Tetragonal Ca5OSe4 from first principles

This crystal was derived from Cd5OS4 (I-4m2; itself a constructed crystal) by replacing S by Se, then replacing Cd by Ca.

How was it computed?
We optimised the atoms and lattice with plane-wave HSE06 in our DFT code, keeping the symmetry. For comparison we relaxed it with r2SCAN (our DFT code) and the machine-learned potential MACE-MPA-0+D3(BJ).

Computing times, on virtual CPUs of a shared AMD EPYC server
Method | k-points | One run
HSE06 (our DFT code) | 4×4×4 | 3.2 min on 4 CPUs
r2SCAN (our DFT code) | 6×6×6 | 3.1 min on 1 CPU
r2SCAN+D3(BJ) (our DFT code) | 6×6×6 | 73 s on 1 CPU
mTASK (VASP) | 6×6×6 | not given
MACE-MPA-0+D3(BJ) | n/a | under 1 s on 1 CPU
One run is the wall time to compute the 10-atom cell from scratch, at fixed geometry with those k-points, plus any analysis of its bands, orbitals and charges, which differs between methods. Semilocal runs correct the energies, forces and stresses of HSE06 (our DFT code) for a coarse k-mesh, and a single run's time leaves them out.

The HSE06 k-mesh is coarse, which can put its gap about 0.05 eV off.

What does the calculation predict?
Property | Method and value
Band gap (eV) | HSE06 gives 3.76, r2SCAN gives 3.22
Formation energy (eV/atom) | HSE06 gives −2.099, r2SCAN gives −2.213, MACE-MPA-0+D3(BJ) gives −2.019
Volume per atom (Å³) | HSE06 gives 29.88, r2SCAN gives 29.68, MACE-MPA-0+D3(BJ) gives 29.29
Bulk modulus (GPa) | MACE-MPA-0+D3(BJ) gives 41
Harmonic-mean electron mass (m_e) | r2SCAN gives 1.107

OptB86b-vdW in the program VASP disagrees on the harmonic-mean electron mass, giving 0.337 m_e. PBEsol in our DFT code disagrees on the harmonic-mean electron mass, giving 0.349 m_e.

What is known of its stability?
At 0 K, HSE06 finds no imaginary vibration at the zone centre, though PBEsol in our DFT code finds a vibration that is very soft or unstable.

Where are the atoms?
{"space_group": "I-4m2 (No. 119)", "abc_angstrom": [4.6, 4.6, 28.239], "angles": [90, 90, 90], "sites": [["O", "2c", 0, 0.5, 0.25], ["Se", "4f", 0, 0.5, 0.0593], ["Se", "4f", 0.5, 0, 0.1786], ["Ca", "2a", 0, 0, 0], ["Ca", "4e", 0, 0, 0.2408], ["Ca", "4e", 0, 0, 0.3812]]}